Relaxed crystal structures

In8Al16O35(CO) (P1), relaxed in r2SCAN:
{"group": "P1", "cell": {"a": 5.044, "b": 10.203, "c": 13.791, "alpha": 93.07, "beta": 88.75, "gamma": 120.61}, "sites": [["C", "1a", 0.3164, 0.0149, 0.2426], ["In", "1a", -0.0182, 0.0157, 0.1311], ["In", "1a", -0.0043, -0.0284, 0.3638], ["In", "1a", -0.0017, -0.0037, 0.6389], ["In", "1a", 0.0035, 0.0114, 0.8559], ["In", "1a", 0.0429, 0.5263, 0.1312], ["In", "1a", -0.0389, 0.4604, 0.3638], ["In", "1a", -0.0019, 0.4951, 0.6419], ["In", "1a", 0.0193, 0.5166, 0.8599], ["Al", "1a", 0.3452, 0.3516, 0.0114], ["Al", "1a", 0.3325, 0.319, 0.5168], ["Al", "1a", 0.293, 0.3067, 0.311], ["Al", "1a", 0.3392, 0.3405, 0.8106], ["Al", "1a", 0.333, 0.8539, 0.0045], ["Al", "1a", 0.3231, 0.8171, 0.5234], ["Al", "1a", 0.3341, 0.7827, 0.3323], ["Al", "1a", 0.3353, 0.8427, 0.8083], ["Al", "1a", 0.659, 0.1475, 0.4866], ["Al", "1a", 0.6696, 0.1837, 0.9725], ["Al", "1a", 0.6699, 0.1904, 0.1658], ["Al", "1a", 0.6727, 0.1678, 0.6867], ["Al", "1a", 0.6565, 0.648, 0.49], ["Al", "1a", 0.6718, 0.693, 0.9845], ["Al", "1a", 0.6542, 0.6219, 0.2165], ["Al", "1a", 0.6699, 0.6642, 0.6888], ["O", "1a", 0.3929, 0.9161, 0.2393], ["O", "1a", 0.2994, 0.4712, 0.2575], ["O", "1a", -0.0367, 0.166, 0.2367], ["O", "1a", -0.0034, 0.6348, 0.2603], ["O", "1a", 0.6365, 0.326, 0.2491], ["O", "1a", 0.6519, 0.7815, 0.264], ["O", "1a", 0.6707, 0.0045, 0.7456], ["O", "1a", 0.6687, 0.5036, 0.7506], ["O", "1a", 0.006, 0.3381, 0.75], ["O", "1a", 0.0033, 0.8381, 0.7467], ["O", "1a", 0.3393, 0.1716, 0.748], ["O", "1a", 0.3369, 0.6704, 0.7488], ["O", "1a", 0.0383, 0.2147, 0.9135], ["O", "1a", 0.0225, 0.7124, 0.9129], ["O", "1a", 0.6208, 0.3356, 0.9167], ["O", "1a", 0.6074, 0.8329, 0.9124], ["O", "1a", 0.3797, 0.5022, 0.9241], ["O", "1a", 0.3761, 1.0021, 0.9086], ["O", "1a", 0.3914, 0.0042, 0.5802], ["O", "1a", 0.3894, 0.5022, 0.5828], ["O", "1a", 0.6346, 0.2936, 0.5813], ["O", "1a", 0.628, 0.7925, 0.5814], ["O", "1a", 0.9705, 0.1748, 0.5801], ["O", "1a", 0.9652, 0.6733, 0.5852], ["O", "1a", 0.9781, 0.323, 0.0739], ["O", "1a", 0.9911, 0.836, 0.0657], ["O", "1a", 0.3929, 0.2021, 0.0674], ["O", "1a", 0.3794, 0.7078, 0.0633], ["O", "1a", 0.6405, 0.0382, 0.0654], ["O", "1a", 0.6374, 0.5342, 0.0909], ["O", "1a", 0.5917, 0.468, 0.4248], ["O", "1a", 0.6003, 0.9588, 0.4238], ["O", "1a", 0.3681, 0.1799, 0.4253], ["O", "1a", 0.3399, 0.6639, 0.4295], ["O", "1a", 0.0147, 0.2886, 0.4195], ["O", "1a", 0.0232, 0.7923, 0.4267]]}
